Relaxed point defects in Ga2MgS3Se (Pnma)

Each is one defect in a periodic cell, named by the atoms that it adds and removes. Nearby atoms may have rearranged, and its site needn't be the most stable one. Unless it was free, the lattice is the bulk crystal's, which may come from another functional.

P in place of one S atom (Ga16Mg8PS23Se8, charge -1), relaxed in r2SCAN:
56
Lattice="6.803 -7.57 0 -6.803 -7.57 0 0 0 -12.4672" pbc="T T T"
Ga 1.189 -7.559 -11.559
Ga 1.19 -3.799 -11.561
Ga 1.204 -11.456 -11.52
Ga -5.6 -7.473 -11.519
Se -4.241 -9.475 -11.183
Se 2.562 -9.453 -11.184
S -1.063 -11.123 -11.138
S -1.04 -7.779 -11.135
S 5.739 -7.807 -11.137
S -1.038 -3.582 -11.135
Mg 4.614 -5.68 -10.857
Mg -2.22 -5.681 -10.808
S 2.083 -5.677 -10.485
P -4.695 -5.677 -10.413
S -1.33 -13.248 -8.238
S -1.291 -5.678 -8.209
Mg 1.239 -13.248 -7.992
Mg 1.222 -5.678 -7.909
S 2.372 -11.12 -7.555
Se -0.805 -9.468 -7.556
S -4.43 -7.807 -7.557
S 2.361 -7.795 -7.592
S 2.36 -3.561 -7.591
Se -0.805 -1.888 -7.556
Ga -2.211 -11.371 -7.172
Ga -2.207 -7.562 -7.158
Ga 4.592 -7.557 -7.171
Ga -2.207 -3.795 -7.158
Ga 2.224 -11.35 -5.281
Ga -4.58 -7.574 -5.283
Ga 2.214 -7.585 -5.298
Ga 2.213 -3.768 -5.298
Se 0.818 -13.248 -4.887
S -2.358 -11.576 -4.88
S -2.342 -7.345 -4.865
S 4.444 -7.348 -4.879
Se 0.822 -5.677 -4.899
S -2.341 -4.01 -4.866
Mg -1.197 -9.465 -4.561
Mg -1.197 -1.89 -4.56
S 1.331 -9.46 -4.217
S 1.332 -1.894 -4.217
S -2.088 -9.455 -2.016
S 4.716 -9.475 -2.015
Mg -4.606 -9.456 -1.576
Mg 2.197 -9.469 -1.579
S 1.022 -11.57 -1.392
S -5.781 -7.356 -1.392
S 1.04 -7.34 -1.388
Se -2.579 -5.681 -1.43
Se 4.216 -5.679 -1.363
S 1.039 -4.016 -1.39
Ga -1.19 -7.562 -0.956
Ga -1.191 -3.798 -0.955
Ga -1.187 -11.341 -0.941
Ga 5.616 -7.586 -0.94

P in place of one S atom (Ga16Mg8PS23Se8, charge +1), loosely relaxed in r2SCAN:
56
Lattice="6.803 -7.57 0 -6.803 -7.57 0 0 0 -12.4672" pbc="T T T"
Ga 1.361 -11.365 -11.842
Ga -5.439 -7.559 -11.839
Ga 1.178 -7.555 -11.594
Ga 1.18 -3.799 -11.594
P -4.028 -5.674 -11.489
Se -4.157 -9.527 -11.315
Se 2.644 -9.396 -11.319
S 5.985 -7.719 -11.15
S -0.82 -11.209 -11.15
S -1.025 -7.847 -11.011
S -1.024 -3.511 -11.011
Mg 4.659 -5.68 -10.876
S 2.076 -5.677 -10.513
Mg -1.801 -5.679 -10.316
S -1.313 -13.248 -8.232
S -1.22 -5.677 -7.973
Mg 1.32 -5.678 -7.884
S 2.353 -11.207 -7.595
S 2.407 -7.821 -7.636
S -4.448 -7.72 -7.591
S 2.406 -3.535 -7.636
Mg 1.048 -13.249 -7.45
Se -0.795 -9.433 -7.543
Se -0.794 -1.922 -7.542
Ga -2.182 -11.344 -7.167
Ga 4.621 -7.582 -7.165
Ga -2.226 -7.596 -7.071
Ga -2.227 -3.76 -7.073
Ga 2.241 -7.55 -5.352
Ga 2.241 -3.803 -5.353
Ga 2.196 -11.322 -5.265
Ga -4.607 -7.602 -5.261
S -2.34 -11.581 -4.878
S 4.462 -7.343 -4.875
Se 0.847 -5.678 -4.897
Se 0.81 -13.247 -4.813
S -2.396 -7.354 -4.789
S -2.397 -4.002 -4.793
Mg -1.219 -9.461 -4.525
Mg -1.221 -1.895 -4.525
S 1.31 -9.401 -4.289
S 1.308 -1.956 -4.29
S -2.184 -9.484 -1.983
S 4.622 -9.447 -1.983
Mg -4.727 -9.577 -1.768
Mg 2.077 -9.347 -1.765
S 0.937 -11.493 -1.639
S -5.861 -7.43 -1.639
S 0.809 -7.29 -1.392
S 0.812 -4.064 -1.393
Se 4.133 -5.681 -1.281
Se -2.911 -5.679 -1.089
Ga -1.222 -11.362 -0.947
Ga 5.586 -7.566 -0.948
Ga -1.345 -7.679 -0.791
Ga -1.342 -3.68 -0.791

P in place of one S atom (Ga16Mg8PS23Se8, charge +3), loosely relaxed in r2SCAN:
56
Lattice="6.803 -7.57 0 -6.803 -7.57 0 0 0 -12.4672" pbc="T T T"
P 5.614 -8.682 -11.689
Ga -5.666 -7.911 -11.721
Ga 1.108 -7.519 -11.466
Ga 0.981 -11.426 -11.381
Ga 1.512 -3.668 -11.39
S -1.119 -7.728 -11.112
S -1.242 -11.163 -11.026
Se 2.374 -9.543 -10.995
S -0.84 -3.157 -10.996
Mg 4.595 -5.866 -10.832
Mg -2.409 -5.664 -10.828
Se -4.101 -9.355 -10.74
S -4.966 -5.839 -10.573
S 2.097 -5.696 -10.41
S -1.431 -13.357 -8.315
S -1.518 -5.667 -8.308
Mg 1.087 -13.335 -8.191
Mg 1.042 -5.723 -7.772
Se -1.056 -1.957 -7.711
Se -0.944 -9.452 -7.612
S 2.247 -3.611 -7.618
S 2.186 -7.86 -7.547
S -4.664 -7.799 -7.484
S 2.093 -11.276 -7.416
Ga -2.318 -11.388 -7.252
Ga -2.394 -7.586 -7.215
Ga 4.403 -7.594 -7.186
Ga -2.442 -3.865 -7.161
Ga 2.181 -3.876 -5.351
Ga 2.132 -7.624 -5.251
Ga -4.644 -7.616 -5.227
Ga 2.133 -11.297 -5.127
Mg -1.19 -1.914 -5.066
S -2.392 -11.606 -4.937
S 4.386 -7.41 -4.874
S -2.431 -7.339 -4.898
Se 0.735 -5.708 -4.868
S -2.429 -3.985 -4.827
Mg -1.216 -9.464 -4.739
Se 0.731 -13.283 -4.588
S 1.201 -1.972 -4.333
S 1.257 -9.455 -4.095
Ga 0.283 -13.493 -2.192
Mg -4.53 -9.563 -2.112
S -2.042 -9.377 -2.054
S -5.051 -7.362 -1.357
Se 4.805 -5.831 -1.388
S 0.987 -11.43 -1.268
Mg 2.427 -9.375 -1.331
S 5.095 -9.171 -1.281
S 1.099 -7.336 -1.287
Se -2.432 -5.439 -1.17
S 1.352 -4.014 -1.198
Ga -1.162 -7.514 -0.933
Ga -0.858 -3.742 -0.898
Ga -1.341 -11.154 -0.835

P in place of one S atom (Ga16Mg8PS23Se8, atomic moments summing to 0.5 μB), loosely relaxed in r2SCAN:
56
Lattice="6.803 -7.57 0 -6.803 -7.57 0 0 0 -12.4672" pbc="T T T"
Ga 1.194 -11.371 -11.597
Ga 1.189 -7.551 -11.582
Ga -5.615 -7.546 -11.59
Ga 1.186 -3.798 -11.574
Se -4.217 -9.485 -11.23
Se 2.593 -9.431 -11.239
S -1.046 -11.128 -11.138
S -1.02 -7.816 -11.077
S 5.752 -7.792 -11.138
S -1.024 -3.533 -11.075
Mg 4.6 -5.674 -10.874
P -4.566 -5.672 -10.676
Mg -2.02 -5.676 -10.596
S 2.077 -5.674 -10.496
S -1.306 -13.246 -8.256
S -1.244 -5.671 -8.159
Mg 1.281 -5.675 -7.902
Mg 1.18 -13.249 -7.772
S 2.393 -11.145 -7.644
Se -0.77 -9.454 -7.575
S -4.407 -7.778 -7.631
S 2.401 -7.805 -7.611
S 2.404 -3.548 -7.608
Se -0.766 -1.889 -7.582
Ga -2.173 -11.352 -7.176
Ga -2.18 -7.574 -7.161
Ga 4.627 -7.57 -7.177
Ga -2.181 -3.767 -7.168
Ga 2.218 -11.329 -5.334
Ga -4.584 -7.59 -5.322
Ga 2.243 -7.565 -5.319
Ga 2.243 -3.78 -5.317
Se 0.819 -13.244 -4.945
S -2.33 -11.572 -4.885
S -2.362 -7.343 -4.876
S 4.471 -7.341 -4.885
Se 0.837 -5.673 -4.919
S -2.363 -4 -4.886
Mg -1.198 -9.451 -4.544
Mg -1.2 -1.893 -4.549
S 1.336 -9.448 -4.264
S 1.332 -1.904 -4.259
S -2.128 -9.454 -2.003
S 4.676 -9.47 -2.007
Mg -4.656 -9.482 -1.641
Mg 2.147 -9.438 -1.648
S 0.98 -11.553 -1.443
S -5.823 -7.366 -1.438
S 0.947 -7.326 -1.401
S 0.947 -4.022 -1.393
Se 4.154 -5.676 -1.343
Se -2.7 -5.676 -1.239
Ga 5.576 -7.572 -0.951
Ga -1.226 -11.35 -0.95
Ga -1.261 -7.587 -0.883
Ga -1.263 -3.763 -0.882

P in place of one S atom (Ga16Mg8PS23Se8, charge +2, atomic moments summing to 0.6 μB), loosely relaxed in r2SCAN:
56
Lattice="6.803 -7.57 0 -6.803 -7.57 0 0 0 -12.4672" pbc="T T T"
Ga 1.23 -11.527 -11.575
Ga 1.429 -3.771 -11.585
Ga 1.179 -7.652 -11.507
Ga -5.453 -7.889 -11.285
Se 2.597 -9.572 -11.194
S -0.846 -3.151 -11.181
S -0.949 -11.153 -11.078
Se -3.879 -9.627 -11.021
S -1.044 -7.841 -11.049
P -0.899 -1.027 -10.836
Mg -2.286 -5.765 -10.726
Mg 4.426 -5.504 -10.694
S -4.778 -5.811 -10.385
S 1.952 -5.709 -10.416
S -1.4 -13.211 -8.315
S -1.39 -5.605 -8.32
Se -0.963 -1.765 -8.034
Mg 1.145 -13.224 -7.849
Mg 1.115 -5.641 -7.822
S 2.258 -11.073 -7.658
Se -0.856 -9.403 -7.587
S -4.489 -7.77 -7.581
S 2.268 -7.763 -7.594
S 2.269 -3.517 -7.604
Ga -2.309 -3.687 -7.362
Ga 4.488 -7.497 -7.251
Ga -2.295 -11.277 -7.214
Ga -2.264 -7.511 -7.174
Ga 2.222 -11.29 -5.361
Ga -4.596 -7.501 -5.298
Ga 2.203 -7.543 -5.292
Ga 2.183 -3.766 -5.317
S -2.295 -3.86 -5.077
S 4.475 -7.332 -4.975
Se 0.809 -13.177 -4.921
S -2.387 -11.54 -4.92
S -2.369 -7.28 -4.872
Se 0.784 -5.657 -4.89
Mg -1.199 -9.422 -4.636
Mg -1.251 -1.813 -4.337
S 1.274 -1.844 -4.286
S 1.338 -9.443 -4.236
S -2.063 -9.512 -1.997
S 4.696 -9.509 -1.97
Mg -4.586 -9.481 -1.874
Mg 2.111 -9.548 -1.653
S 1.029 -11.716 -1.398
S 1.15 -4.06 -1.383
S 1.023 -7.394 -1.324
S -5.781 -7.5 -1.085
Se 4.228 -5.831 -0.954
Se -2.546 -5.62 -1.037
Ga -1.066 -3.771 -1.042
Ga -1.163 -11.396 -0.885
Ga -1.187 -7.649 -0.867
Ga 5.604 -7.769 -0.712
